Relaxed crystal structures

Cs2LiNbO4 (Cmc21), relaxed in r2SCAN:
{"group": "Cmc2_1", "cell": {"a": 6.208, "b": 12.596, "c": 8.353}, "sites": [["Cs", "4a", 0, 0.0601, 0], ["Cs", "4a", 0, 0.3937, 0.146], ["Li", "4a", 0, 0.1968, 0.4178], ["Nb", "4a", 0, 0.3046, 0.7033], ["O", "4a", 0, 0.1603, 0.6581], ["O", "4a", 0, 0.3643, 0.5016], ["O", "8b", 0.2453, 0.3455, 0.8137]]}
